Crystal record: RaBe2P2 (I4/mmm)

The starting structure is a guess, made by putting other elements into another crystal's structure, with its cell estimated from like compounds, by learned potentials and a fit to DFT's volumes.

Method
Structure relaxed by HSE06 in our DFT code. Relaxed separately: r2SCAN (our DFT code), the machine-learned potential PET-MAD-S 1.6 and r2SCAN+D3(BJ)-ATM (our DFT code).

Computing times, on virtual CPUs of a shared AMD EPYC server
Method | k-points | One run
HSE06 (our DFT code) | 7×7×7 | 30 s on 4 CPUs
HSE06 (VASP) | 4×4×4 | not given
r2SCAN (our DFT code) | 7×7×7 | 32 s on 1 CPU
r2SCAN+D3(BJ)-ATM (our DFT code) | 7×7×7 | 16 s on 1 CPU
HISS (our DFT code) | 4×4×4 | 50 s on 1 CPU
PET-MAD-S 1.6 | n/a | under 1 s on 1 CPU
One run is the wall time to compute the 5-atom cell from scratch, at fixed geometry with those k-points, plus any analysis of its bands, orbitals and charges, which differs between methods. Semilocal runs correct the energies, forces and stresses of HSE06 (VASP) and HISS (our DFT code) for a coarse k-mesh, and a single run's time leaves them out.

Spin-orbit coupling is left out of the properties listed below, though the crystal holds Ra. The formation energy's elemental references include orthorhombic P.

Structure
data_RaBe2P2
_symmetry_space_group_name_H-M 'I4/mmm'
_symmetry_Int_Tables_number 139
_cell_length_a 3.78
_cell_length_b 3.78
_cell_length_c 13.051
_cell_angle_alpha 90
_cell_angle_beta 90
_cell_angle_gamma 90
loop_
_atom_site_label
_atom_site_fract_x
_atom_site_fract_y
_atom_site_fract_z
Be1 0 0.5 0.25
P1 0 0 0.3438
Ra1 0 0 0

Be has 4 P at 2.25 Å.

Stability
At 0 K, PBEsol in our DFT code finds no imaginary vibration at the zone centre.

Properties
Property | HSE06 | r2SCAN | PET-MAD-S 1.6 | r2SCAN+D3(BJ)-ATM
Band gap (eV) | 0.96 | 0.70 | n/a | 0.67
Formation energy (eV/atom) | −0.753 | −0.789 | −0.765 | −0.801
Volume per atom (Å³) | 18.64 | 18.92 | 19.21 | 18.65
Bulk modulus (GPa) | n/a | n/a | 62 | n/a
Harmonic-mean electron mass (m_e) | n/a | 0.362 | n/a | 0.499
Harmonic-mean hole mass (m_e) | n/a | 0.26 | n/a | 0.26

In HSE06 the gap is indirect; the valence edge is mainly P p; the conduction edge is mainly Ra d and Be p. PBEsol in our DFT code disagrees on the band gap, giving 0.25 eV. The hybrid HISS in our DFT code disagrees on the band gap, giving 1.21 eV.